Relaxed point defects in Ge4Se9 (Pca21)

Each is one defect in a periodic cell, named by the atoms that it adds and removes. Nearby atoms may have rearranged, and its site needn't be the most stable one. Unless it was free, the lattice is the bulk crystal's, which may come from another functional.

Ga in place of one Ge atom (GaGe31Se72, charge +1), loosely relaxed in r2SCAN+rVV10:
104
Lattice="0 7.0306 -12.0865 0 -7.0306 -12.0865 -17.8403 0 0" pbc="T T T"
Se -3.777 -0.364 -20.502
Se -12.759 0.472 -20.518
Se -0.175 -2.286 -20.165
Se -15.921 -1.171 -20.219
Se -6.968 1.267 -20.219
Ge -11.957 -1.293 -19.177
Ge -3.008 1.351 -19.067
Ge -4.018 -2.133 -18.938
Ge -12.965 2.224 -18.921
Se -9.713 -1.142 -18.476
Se -6.303 -2.348 -18.396
Se -0.769 1.163 -18.336
Se -15.223 2.459 -18.286
Ge -15.274 -2.254 -18.208
Ge -9.666 1.227 -18.171
Ge -6.334 2.27 -18.155
Ge -0.745 -1.212 -18.11
Se -13.269 -1.471 -17.232
Se -4.357 1.452 -17.153
Se -2.654 -2.075 -17.008
Se -11.569 2.074 -17.027
Se -7.982 1.643 -16.559
Se -16.89 -1.758 -16.539
Se -14.116 0.259 -14.542
Se -14.652 3.736 -14.505
Se -5.759 -3.757 -14.41
Se -5.134 -0.394 -14.442
Se -5.702 3.252 -14.442
Se -10.672 5.594 -14.429
Se -14.589 -3.442 -14.34
Se -8.528 4.567 -14.263
Se -2.028 1.111 -14.18
Se -17.764 2.2 -14.224
Se -8.783 -2.364 -14.061
Se -10.9 -1.306 -14.143
Se -17.62 -4.957 -13.979
Ge -5.901 -5.697 -13.064
Ge -14.86 -1.43 -13.065
Ge -5.918 1.344 -13.044
Ge -13.871 2.063 -13.026
Ge -4.915 -2.158 -12.866
Ge -4.821 4.863 -12.922
Ga -15.329 5.168 -12.798
Ge -13.807 -4.782 -12.553
Se -8.168 -5.963 -12.454
Se -8.165 1.173 -12.363
Ge -11.331 4.62 -12.395
Se -2.548 4.583 -12.411
Se -2.63 -2.393 -12.333
Se -17.084 -1.216 -12.316
Se -11.635 2.283 -12.277
Ge -17.154 1.17 -12.167
Ge -8.079 5.736 -12.209
Ge -2.62 -4.764 -12.051
Ge -8.184 -1.19 -12.064
Ge -2.613 2.21 -12.146
Se -11.537 -4.589 -11.99
Ge -11.505 -2.192 -12.031
Ge -17.133 -5.867 -11.835
Se -17.257 5.808 -11.73
Se -13.253 5.919 -11.584
Se -4.643 -5.518 -11.09
Se -13.546 -1.409 -11.121
Se -4.601 1.476 -11.107
Se -15.246 2.131 -11.1
Se -6.194 4.962 -11.007
Se -6.288 -2.061 -10.943
Se -15.271 -4.87 -10.72
Se -9.79 5.117 -10.681
Se -0.952 1.654 -10.537
Se -1.009 -5.207 -10.353
Se -9.87 -1.569 -10.439
Se -12.227 3.91 -8.578
Se -12.633 0.436 -8.463
Se -3.822 -0.37 -8.352
Se -3.184 3.275 -8.383
Se -3.218 -3.742 -8.329
Se -12.134 -3.159 -8.322
Se -9.014 2.284 -8.16
Se -9.063 -4.66 -8.092
Se -15.912 -1.166 -8.081
Se -6.915 1.198 -8.112
Se -0.166 -2.27 -8.037
Ge -3.01 1.377 -6.978
Ge -12.948 2.259 -6.998
Ge -11.945 -1.244 -6.942
Ge -4.051 -2.139 -6.779
Se -15.222 2.401 -6.394
Se -0.774 1.195 -6.252
Se -6.325 -2.37 -6.194
Se -9.713 -1.088 -6.211
Ge -9.648 1.289 -6.093
Ge -6.321 2.305 -6.082
Ge -15.264 -2.183 -6.034
Ge -0.762 -1.171 -6
Se -11.55 2.29 -5.093
Se -13.325 -1.261 -5.041
Se -4.332 1.55 -5.049
Se -2.651 -2.059 -4.878
Se -7.991 1.779 -4.476
Se -16.911 -1.65 -4.408
Se -5.008 -0.363 -2.371
Se -1.929 1.07 -1.916
Se -13.769 0.051 -1.574

Ga in place of one Ge atom (GaGe31Se72, atomic moments summing to 0.6 μB), loosely relaxed in r2SCAN+rVV10:
104
Lattice="0 7.0306 -12.0865 0 -7.0306 -12.0865 -17.8403 0 0" pbc="T T T"
Se -3.769 -0.361 -20.507
Se -12.708 0.396 -20.466
Se -0.124 -2.282 -20.189
Se -15.851 -1.206 -20.195
Se -6.956 1.261 -20.188
Se -9.072 2.323 -20.154
Ge -11.918 -1.336 -19.064
Ge -3.002 1.367 -19.086
Ge -4.013 -2.128 -18.941
Ge -12.939 2.165 -18.898
Se -6.292 -2.348 -18.377
Se -0.758 1.179 -18.38
Se -9.68 -1.145 -18.345
Se -15.207 2.392 -18.296
Ge -15.241 -2.265 -18.154
Ge -0.723 -1.195 -18.148
Ge -9.653 1.227 -18.111
Ge -6.322 2.295 -18.142
Se -4.334 1.48 -17.157
Se -13.252 -1.491 -17.138
Se -2.633 -2.054 -17.03
Se -11.556 2.088 -16.986
Se -16.903 -1.72 -16.541
Se -7.967 1.724 -16.525
Se -5.683 -3.771 -14.444
Se -14.722 -3.293 -14.374
Se -5.173 -0.373 -14.444
Se -14.103 0.347 -14.436
Se -5.765 3.253 -14.416
Se -14.638 3.779 -14.388
Se -1.984 -5.568 -14.235
Se -17.53 -5.343 -14.212
Se -8.776 -2.264 -14.171
Se -10.892 -1.205 -14.168
Se -1.952 1.184 -14.157
Se -17.678 2.249 -14.156
Se -8.738 4.74 -14.186
Se -10.86 5.79 -14.191
Ge -5.908 -5.683 -13.07
Ge -14.867 -1.374 -13.002
Ge -5.93 1.351 -13.016
Ge -4.923 -2.144 -12.888
Ge -13.821 2.125 -12.889
Ge -4.889 4.889 -12.923
Ge -14.903 5.622 -12.932
Ge -13.901 -4.904 -12.795
Se -11.563 -4.708 -12.447
Se -11.534 2.341 -12.356
Se -2.598 4.677 -12.413
Se -8.141 -5.868 -12.329
Se -2.648 -2.321 -12.306
Se -8.154 1.149 -12.253
Ge -11.525 -2.33 -12.164
Se -17.081 -1.161 -12.223
Ge -11.481 4.724 -12.164
Ge -8.204 -1.23 -12.094
Ge -17.102 1.218 -12.076
Ge -2.579 2.294 -12.149
Ge -8.161 5.815 -12.126
Ge -2.543 -4.691 -12.041
Se -17.048 5.701 -12.026
Ga -17.066 -5.969 -11.84
Se -4.544 -5.572 -11.164
Se -13.475 -1.507 -11.119
Se -4.559 1.507 -11.119
Se -13.398 5.609 -11.135
Se -6.301 -2.111 -10.979
Se -15.182 2.069 -10.963
Se -6.245 4.982 -10.996
Se -15.158 -4.931 -10.843
Se -9.879 -1.804 -10.525
Se -0.941 1.783 -10.503
Se -9.826 5.255 -10.54
Se -0.968 -5.206 -10.415
Se -3.223 -3.739 -8.358
Se -3.795 -0.374 -8.403
Se -12.695 0.396 -8.412
Se -3.179 3.285 -8.386
Se -12.092 3.783 -8.366
Se -12.12 -3.249 -8.348
Se -0.145 -2.293 -8.078
Se -15.876 -1.217 -8.099
Se -6.958 1.237 -8.126
Se -9.067 2.319 -8.102
Ge -11.925 -1.325 -6.983
Ge -2.997 1.365 -7.014
Ge -4.035 -2.13 -6.817
Ge -12.933 2.162 -6.841
Se -9.677 -1.14 -6.292
Se -0.761 1.173 -6.281
Se -15.214 2.382 -6.277
Se -6.301 -2.349 -6.208
Ge -15.238 -2.254 -6.055
Ge -9.652 1.233 -6.053
Ge -6.326 2.299 -6.094
Ge -0.732 -1.202 -6.038
Se -13.267 -1.416 -5.059
Se -4.34 1.493 -5.096
Se -2.64 -2.052 -4.914
Se -11.559 2.078 -4.922
Se -7.969 1.754 -4.467
Se -16.901 -1.723 -4.439
Se -5.168 -0.387 -2.409
Se -14.353 0.398 -2.292

Ga in place of one Ge atom (GaGe31Se72, charge -1), relaxed in r2SCAN+rVV10:
104
Lattice="0 7.0306 -12.0865 0 -7.0306 -12.0865 -17.8403 0 0" pbc="T T T"
Se -3.799 -0.4 -20.521
Se -12.683 0.399 -20.499
Se -15.871 -1.232 -20.222
Se -6.962 1.203 -20.218
Se -9.065 2.299 -20.18
Ge -11.919 -1.353 -19.102
Ge -2.996 1.331 -19.122
Ge -4.016 -2.168 -18.946
Ge -12.929 2.141 -18.901
Se -6.294 -2.383 -18.367
Se -9.675 -1.164 -18.383
Se -0.752 1.144 -18.426
Se -15.205 2.346 -18.313
Ge -15.236 -2.251 -18.166
Ge -0.721 -1.227 -18.162
Ge -6.317 2.257 -18.183
Ge -9.647 1.206 -18.134
Se -13.256 -1.433 -17.176
Se -4.319 1.476 -17.187
Se -2.629 -2.077 -17.036
Se -11.538 2.06 -16.991
Se -16.886 -1.68 -16.554
Se -7.952 1.702 -16.552
Se -5.143 -0.407 -14.512
Se -5.707 -3.793 -14.445
Se -14.656 -3.268 -14.404
Se -13.984 0.378 -14.414
Se -5.711 3.266 -14.437
Se -14.692 3.748 -14.351
Se -8.845 -2.309 -14.155
Se -10.949 -1.195 -14.159
Se -1.914 1.238 -14.179
Se -1.934 -5.812 -14.136
Se -17.664 -4.725 -14.117
Se -17.647 2.345 -14.066
Se -8.78 4.742 -14.105
Se -10.892 5.811 -14.1
Ge -14.832 -1.311 -13.065
Ge -5.924 1.324 -13.098
Ge -5.895 -5.691 -13.046
Ge -14.837 5.651 -13.014
Ge -13.819 -4.871 -12.869
Ge -4.912 -2.153 -12.922
Ge -4.887 4.853 -12.869
Ga -13.788 2.141 -12.771
Se -17.082 -1.146 -12.368
Se -8.18 1.169 -12.442
Se -8.128 -5.861 -12.32
Se -11.54 -4.629 -12.294
Se -2.634 -2.351 -12.332
Se -2.62 4.611 -12.281
Se -17.07 5.895 -12.255
Se -11.492 2.387 -12.165
Ge -17.087 -5.802 -12.058
Ge -2.579 -4.732 -12.118
Ge -11.56 -2.242 -12.104
Ge -8.225 -1.198 -12.142
Ge -2.592 2.216 -12.129
Ge -11.509 4.725 -12.058
Ge -8.184 5.826 -12.066
Ge -17.061 1.222 -12.027
Se -4.605 1.429 -11.161
Se -4.571 -5.52 -11.116
Se -13.551 -1.502 -11.09
Se -13.485 5.609 -11.094
Se -6.318 -2.069 -11.024
Se -6.277 4.942 -10.964
Se -15.194 -4.916 -10.946
Se -15.22 2.048 -10.858
Se -0.938 -5.251 -10.484
Se -9.887 -1.653 -10.516
Se -0.997 1.622 -10.491
Se -9.863 5.419 -10.462
Se -3.184 -3.766 -8.39
Se -3.783 -0.393 -8.417
Se -12.721 0.365 -8.374
Se -3.18 3.248 -8.389
Se -12.09 3.75 -8.379
Se -12.096 -3.257 -8.332
Se -0.124 -2.306 -8.075
Se -6.967 1.197 -8.095
Se -9.074 2.284 -8.08
Se -0.127 4.699 -8.11
Se -15.854 -1.227 -8.049
Ge -2.997 1.333 -7.005
Ge -11.939 -1.345 -6.942
Ge -4.021 -2.161 -6.849
Ge -12.938 2.157 -6.83
Se -6.303 -2.39 -6.301
Se -0.761 1.144 -6.278
Se -9.696 -1.155 -6.225
Se -15.21 2.394 -6.249
Ge -6.325 2.265 -6.068
Ge -15.241 -2.302 -6.011
Ge -0.727 -1.231 -6.03
Ge -9.661 1.218 -6.021
Se -4.328 1.475 -5.077
Se -13.248 -1.524 -5.003
Se -2.65 -2.09 -4.931
Se -11.565 2.088 -4.907
Se -16.917 -1.754 -4.416
Se -7.971 1.732 -4.438
Se -5.103 -0.4 -2.349
Se -14.076 0.38 -2.324

As in place of one Se atom (AsGe32Se71, charge -1), loosely relaxed in r2SCAN+rVV10:
104
Lattice="0 7.0306 -12.0865 0 -7.0306 -12.0865 -17.8403 0 0" pbc="T T T"
Se -3.78 -0.393 -20.486
Se -12.713 0.374 -20.495
Se -0.144 -2.309 -20.166
Se -15.876 -1.231 -20.205
Se -6.946 1.214 -20.184
Se -9.052 2.303 -20.173
Ge -11.925 -1.364 -19.096
Ge -3.01 1.334 -19.064
Ge -4.002 -2.171 -18.928
Ge -12.948 2.13 -18.911
Se -9.677 -1.172 -18.398
Se -0.767 1.156 -18.365
Se -15.234 2.352 -18.366
Se -6.282 -2.38 -18.348
Ge -15.246 -2.267 -18.156
Ge -0.726 -1.214 -18.122
Ge -9.648 1.2 -18.138
Ge -6.309 2.257 -18.138
Se -13.247 -1.49 -17.162
Se -4.322 1.475 -17.122
Se -2.631 -2.086 -17.008
Se -11.556 2.037 -17.002
Se -16.875 -1.683 -16.531
Se -7.981 1.711 -16.534
Se -5.336 -0.455 -14.488
As -14.87 3.625 -14.464
Se -5.701 -3.832 -14.44
Se -14.677 -3.279 -14.395
Se -13.836 0.308 -14.371
Se -5.745 3.219 -14.395
Se -1.955 -5.787 -14.151
Se -1.869 1.309 -14.231
Se -17.168 2.61 -14.179
Se -17.688 -4.702 -14.125
Se -8.839 -2.296 -14.092
Se -10.942 -1.197 -14.109
Se -8.823 4.753 -14.128
Ge -14.944 5.601 -13.059
Ge -5.915 -5.712 -13.033
Ge -14.833 -1.347 -13.021
Ge -5.881 1.303 -13.013
Ge -13.85 -4.908 -12.871
Ge -4.961 -2.167 -12.912
Ge -13.784 2.18 -12.871
Ge -4.913 4.84 -12.87
Se -17.096 -1.005 -12.485
Se -8.146 -5.87 -12.281
Se -11.565 -4.668 -12.314
Se -2.674 -2.328 -12.349
Ge -2.501 2.254 -12.262
Se -11.497 2.441 -12.323
Se -2.667 4.667 -12.258
Se -17.157 5.913 -12.266
Se -8.108 1.16 -12.21
Ge -17.017 1.374 -12.157
Ge -17.119 -5.789 -12.065
Ge -2.604 -4.708 -12.135
Ge -11.564 -2.286 -12.078
Ge -8.215 -1.215 -12.061
Ge -11.566 4.81 -12.101
Ge -8.217 5.818 -12.078
Se -4.452 1.394 -11.166
Se -4.56 -5.571 -11.124
Se -13.563 -1.56 -11.051
Se -13.56 5.593 -11.13
Se -6.325 -2.161 -10.98
Se -6.328 4.913 -10.972
Se -15.215 -4.938 -10.941
Se -15.074 1.939 -10.903
Se -0.845 1.921 -10.569
Se -0.958 -5.202 -10.494
Se -9.905 -1.706 -10.47
Se -9.916 5.398 -10.486
Se -3.205 -3.783 -8.36
Se -3.784 -0.409 -8.405
Se -12.733 0.347 -8.363
Se -3.208 3.241 -8.39
Se -12.115 3.744 -8.382
Se -12.083 -3.28 -8.335
Se -0.138 -2.307 -8.072
Se -15.873 -1.219 -8.081
Se -6.97 1.218 -8.106
Se -9.083 2.293 -8.087
Ge -3.014 1.332 -7.005
Ge -11.924 -1.366 -6.947
Ge -4.019 -2.165 -6.822
Ge -12.953 2.15 -6.829
Se -0.78 1.151 -6.269
Se -15.229 2.378 -6.257
Se -6.295 -2.387 -6.241
Se -9.681 -1.157 -6.246
Ge -6.332 2.269 -6.069
Ge -15.249 -2.295 -6.048
Ge -0.741 -1.22 -6.031
Ge -9.664 1.218 -6.032
Se -4.349 1.449 -5.078
Se -13.254 -1.547 -5.019
Se -2.636 -2.099 -4.91
Se -11.575 2.07 -4.913
Se -16.889 -1.685 -4.438
Se -7.988 1.745 -4.444
Se -5.192 -0.428 -2.354
Se -14.13 0.355 -2.339
Se -10.923 -1.177 -2.062

As in place of one Se atom (AsGe32Se71, charge +1), relaxed in r2SCAN+rVV10:
104
Lattice="0 7.0306 -12.0865 0 -7.0306 -12.0865 -17.8403 0 0" pbc="T T T"
Se -3.751 -0.393 -20.512
Se -12.694 0.374 -20.492
Se -0.099 -2.29 -20.187
Se -15.838 -1.199 -20.195
Se -6.975 1.196 -20.24
Se -9.077 2.29 -20.195
Ge -11.906 -1.362 -19.09
Ge -2.979 1.342 -19.104
Ge -3.992 -2.155 -18.942
Ge -12.93 2.132 -18.912
Se -6.274 -2.372 -18.391
Se -9.663 -1.177 -18.383
Se -0.753 1.16 -18.351
Se -15.218 2.362 -18.384
Ge -15.216 -2.269 -18.161
Ge -6.333 2.261 -18.217
Ge -0.696 -1.215 -18.139
Ge -9.65 1.192 -18.149
Se -13.229 -1.483 -17.156
Se -4.351 1.477 -17.203
Se -2.602 -2.104 -17.031
Se -11.541 2.05 -17.002
Se -7.952 1.693 -16.572
Se -16.862 -1.703 -16.54
As -14.919 3.574 -14.464
Se -5.619 -3.64 -14.406
Se -14.664 -3.322 -14.399
Se -13.825 0.293 -14.363
Se -5.884 3.32 -14.427
Se -4.808 -0.198 -14.243
Se -8.874 4.811 -14.165
Se -1.971 -5.806 -14.115
Se -17.698 -4.738 -14.058
Se -8.735 -2.355 -14.136
Se -10.853 -1.267 -14.113
Se -2.663 0.774 -14.085
Se -17.096 2.625 -14.101
Ge -5.922 -5.609 -13.067
Ge -14.783 -1.395 -13.034
Ge -14.987 5.59 -13.029
Ge -13.862 -4.948 -12.853
Ge -6.047 1.544 -12.898
Ge -4.961 4.952 -12.947
Ge -13.796 2.127 -12.829
Ge -4.763 -2.202 -12.728
Se -2.654 4.548 -12.571
Se -17.053 -1.04 -12.47
Se -8.282 1.079 -12.469
Se -8.179 -5.762 -12.418
Se -11.519 2.487 -12.369
Se -11.568 -4.742 -12.307
Se -2.512 -2.41 -12.16
Se -17.176 5.862 -12.189
Ge -2.587 -4.818 -12.051
Ge -11.518 -2.363 -12.09
Ge -8.184 -1.3 -12.078
Ge -16.959 1.313 -12.098
Ge -2.763 2.214 -12.107
Ge -11.582 4.869 -12.116
Ge -8.248 5.922 -12.144
Ge -17.117 -5.836 -12.011
Se -4.635 -5.527 -11.106
Se -13.506 -1.586 -11.067
Se -13.595 5.557 -11.108
Se -4.753 1.679 -10.958
Se -6.33 5.057 -11.024
Se -15.221 -4.946 -10.917
Se -6.228 -1.984 -10.901
Se -15.081 1.944 -10.833
Se -0.977 1.697 -10.645
Se -9.836 -1.832 -10.478
Se -9.918 5.482 -10.524
Se -0.966 -5.354 -10.417
Se -3.167 -3.768 -8.392
Se -3.78 -0.379 -8.412
Se -12.68 0.347 -8.351
Se -3.124 3.264 -8.379
Se -12.079 3.748 -8.378
Se -12.066 -3.263 -8.323
Se -0.115 -2.315 -8.12
Se -15.856 -1.217 -8.125
Se -6.968 1.179 -8.08
Se -9.069 2.279 -8.065
Ge -2.975 1.342 -7.005
Ge -4.018 -2.165 -6.857
Ge -11.895 -1.363 -6.919
Ge -12.919 2.152 -6.825
Se -6.304 -2.384 -6.315
Se -0.738 1.144 -6.307
Se -15.2 2.377 -6.273
Se -9.667 -1.149 -6.177
Ge -15.234 -2.286 -6.09
Ge -0.724 -1.228 -6.081
Ge -6.308 2.278 -6.075
Ge -9.647 1.229 -5.995
Se -4.313 1.49 -5.082
Se -2.63 -2.078 -4.95
Se -13.279 -1.499 -5.022
Se -11.557 2.094 -4.893
Se -16.873 -1.667 -4.479
Se -7.943 1.763 -4.431
Se -5.141 -0.301 -2.417
Se -14.183 0.32 -2.328
Se -10.978 -1.127 -2.091

As in place of one Se atom (AsGe32Se71, atomic moments summing to 0.5 μB), relaxed in r2SCAN+rVV10:
104
Lattice="0 7.0306 -12.0865 0 -7.0306 -12.0865 -17.8403 0 0" pbc="T T T"
Se -3.769 -0.405 -20.487
Se -12.668 0.343 -20.446
Se -0.131 -2.32 -20.164
Se -15.866 -1.235 -20.168
Se -6.934 1.16 -20.172
Se -9.042 2.239 -20.159
Ge -2.99 1.321 -19.071
Ge -11.913 -1.392 -19.03
Ge -4.014 -2.172 -18.917
Ge -12.922 2.132 -18.905
Se -6.296 -2.397 -18.369
Se -15.208 2.354 -18.379
Se -9.679 -1.199 -18.299
Se -0.753 1.134 -18.348
Ge -15.242 -2.306 -18.135
Ge -0.729 -1.239 -18.119
Ge -9.638 1.178 -18.103
Ge -6.307 2.23 -18.14
Se -13.255 -1.531 -17.113
Se -4.316 1.449 -17.138
Se -2.636 -2.103 -17.001
Se -11.54 2.068 -16.992
Se -16.894 -1.744 -16.523
Se -7.955 1.681 -16.515
Se -5.692 -3.756 -14.429
Se -14.729 -3.268 -14.395
Se -5.148 -0.365 -14.41
Se -5.754 3.255 -14.383
Se -14.636 3.747 -14.428
Se -13.97 0.369 -14.339
Se -1.946 -5.748 -14.16
Se -17.682 -4.659 -14.133
Se -8.819 -2.217 -14.15
Se -10.919 -1.11 -14.11
Se -1.972 1.243 -14.116
Se -17.702 2.32 -14.105
Se -8.82 4.777 -14.106
Ge -14.893 5.731 -13.161
Ge -5.884 -5.665 -13.047
Ge -14.855 -1.367 -12.989
Ge -5.938 1.35 -12.99
Ge -13.769 -4.915 -12.939
Ge -4.907 -2.15 -12.863
Ge -4.945 4.89 -12.858
Ge -13.823 2.197 -12.82
Se -11.428 -4.671 -12.604
Se -17.138 5.909 -12.482
Se -8.118 -5.8 -12.303
Se -2.638 -2.353 -12.255
Se -17.094 -1.129 -12.285
Se -2.67 4.688 -12.259
Se -8.171 1.167 -12.249
Se -11.579 2.529 -12.184
Ge -17.041 -5.783 -12.108
Ge -2.561 -4.74 -12.103
Ge -11.525 -2.332 -12.149
Ge -8.216 -1.21 -12.071
Ge -17.115 1.248 -12.052
Ge -2.614 2.304 -12.082
Ge -11.571 4.922 -12.103
Ge -8.223 5.896 -12.081
Se -13.602 5.753 -11.18
Se -4.548 -5.57 -11.121
Se -13.571 -1.749 -11.056
Se -4.598 1.507 -11.071
Se -6.316 -2.108 -10.969
Se -6.35 4.974 -10.956
As -15.03 -5.136 -10.893
Se -15.215 2.116 -10.923
Se -0.89 -5.279 -10.504
Se -9.906 -1.753 -10.501
Se -0.959 1.75 -10.467
Se -9.936 5.513 -10.488
Se -12.724 0.36 -8.46
Se -3.176 -3.794 -8.363
Se -12.062 -3.317 -8.374
Se -3.79 -0.41 -8.391
Se -3.169 3.243 -8.355
Se -12.11 3.773 -8.39
Se -0.158 -2.325 -8.093
Se -15.893 -1.233 -8.133
Se -6.946 1.193 -8.116
Se -9.043 2.297 -8.117
Ge -11.908 -1.357 -7.052
Ge -2.999 1.319 -6.985
Ge -12.945 2.129 -6.887
Ge -4.014 -2.185 -6.826
Se -6.291 -2.417 -6.255
Se -9.667 -1.166 -6.344
Se -0.76 1.132 -6.268
Se -15.219 2.344 -6.287
Ge -15.237 -2.291 -6.104
Ge -9.644 1.205 -6.079
Ge -6.322 2.251 -6.075
Ge -0.732 -1.239 -6.042
Se -13.236 -1.505 -5.121
Se -4.337 1.459 -5.063
Se -11.564 2.046 -4.972
Se -2.631 -2.104 -4.914
Se -16.872 -1.739 -4.47
Se -7.985 1.709 -4.464
Se -14.055 0.401 -2.493
Se -5.181 -0.399 -2.364
Se -10.916 -1.155 -2.097

As in place of one Se atom (AsGe32Se71, charge +3), loosely relaxed in r2SCAN+rVV10:
104
Lattice="0 7.0306 -12.0865 0 -7.0306 -12.0865 -17.8403 0 0" pbc="T T T"
Se -3.777 -0.271 -20.502
Se -12.695 0.496 -20.327
Se -0.152 -2.236 -20.183
Se -6.956 1.24 -20.248
Se -9.085 2.256 -20.161
Se -15.863 -1.22 -20.128
Ge -2.932 1.425 -19.076
Ge -4.03 -2.087 -18.994
Ge -11.955 -1.277 -18.944
Ge -12.917 2.251 -18.743
Se -6.328 -2.313 -18.526
Se -0.7 1.187 -18.365
Se -9.727 -1.155 -18.199
Ge -6.287 2.302 -18.213
Ge -15.285 -2.27 -18.064
Ge -0.752 -1.189 -18.105
Ge -9.625 1.215 -18.072
Se -15.14 2.482 -17.986
Se -4.309 1.551 -17.17
Se -2.704 -2.016 -17.043
Se -13.335 -1.398 -17.044
Se -11.452 2.171 -16.898
Se -7.849 1.6 -16.563
Se -16.982 -1.79 -16.475
Se -5.798 -3.692 -14.507
As -13.676 3.996 -14.504
Se -5.138 -0.312 -14.419
Se -6.053 3.356 -14.357
Se -17.625 -5.15 -14.292
Se -14.606 -3.149 -14.336
Se -14.162 0.504 -14.348
Se -17.826 2.03 -14.289
Se -2.092 0.964 -14.204
Se -11.501 5.01 -14.195
Se -8.774 -2.398 -14.123
Se -10.901 -1.369 -14.085
Se -8.275 4.199 -14.112
Ge -5.98 -5.673 -13.226
Ge -14.674 5.678 -13
Ge -4.875 -2.168 -12.919
Ge -14.82 -1.266 -12.919
Ge -6.071 1.285 -12.944
Ge -4.825 5.024 -12.934
Ge -13.918 -4.81 -12.767
Ge -13.697 2.205 -12.777
Se -2.555 4.534 -12.799
Se -8.243 -6.06 -12.659
Se -2.569 -2.451 -12.467
Se -8.294 1.042 -12.273
Ge -2.638 -4.833 -12.246
Ge -2.673 2.188 -12.234
Se -16.934 5.624 -12.234
Ge -8.057 5.673 -12.168
Ge -17.147 -6.065 -12.092
Se -11.664 -4.754 -12.086
Ge -8.177 -1.35 -12.052
Ge -17.173 1.238 -12.136
Ge -11.496 -2.372 -12.011
Se -16.994 -1.128 -12.022
Ge -11.514 4.569 -11.868
Se -11.637 2.196 -11.618
Se -4.659 -5.586 -11.279
Se -4.671 1.627 -11.102
Se -15.406 2.465 -11.147
Se -6.205 -2.114 -10.976
Se -13.449 -1.46 -11.028
Se -6.115 5.068 -10.97
Se -13.403 5.718 -11.002
Se -15.407 -4.933 -10.936
Se -1.106 -5.619 -10.626
Se -1.042 1.761 -10.582
Se -9.71 5.307 -10.525
Se -9.794 -1.905 -10.42
Se -3.786 -0.319 -8.459
Se -3.126 -3.72 -8.413
Se -12.551 0.511 -8.41
Se -3.121 3.349 -8.426
Se -12.206 -3.167 -8.254
Se -12.18 3.91 -8.313
Se -6.971 1.229 -8.177
Se -0.143 -2.289 -8.062
Se -15.857 -1.277 -8.098
Se -9.09 2.26 -8.15
Ge -2.972 1.41 -7.063
Ge -4.016 -2.105 -6.907
Ge -11.897 -1.232 -6.94
Ge -12.925 2.225 -6.805
Se -6.304 -2.349 -6.358
Se -0.742 1.194 -6.316
Se -9.681 -1.107 -6.168
Ge -6.32 2.346 -6.162
Se -15.189 2.38 -6.167
Ge -15.246 -2.167 -5.978
Ge -0.739 -1.173 -6.02
Ge -9.637 1.27 -6.035
Se -4.329 1.575 -5.153
Se -13.349 -1.055 -5.082
Se -2.673 -2.028 -4.961
Se -11.507 2.209 -4.916
Se -7.925 1.809 -4.501
Se -16.913 -1.618 -4.388
Se -5.073 -0.355 -2.523
Se -14.425 0.583 -2.299
Se -2.016 1.189 -2.269
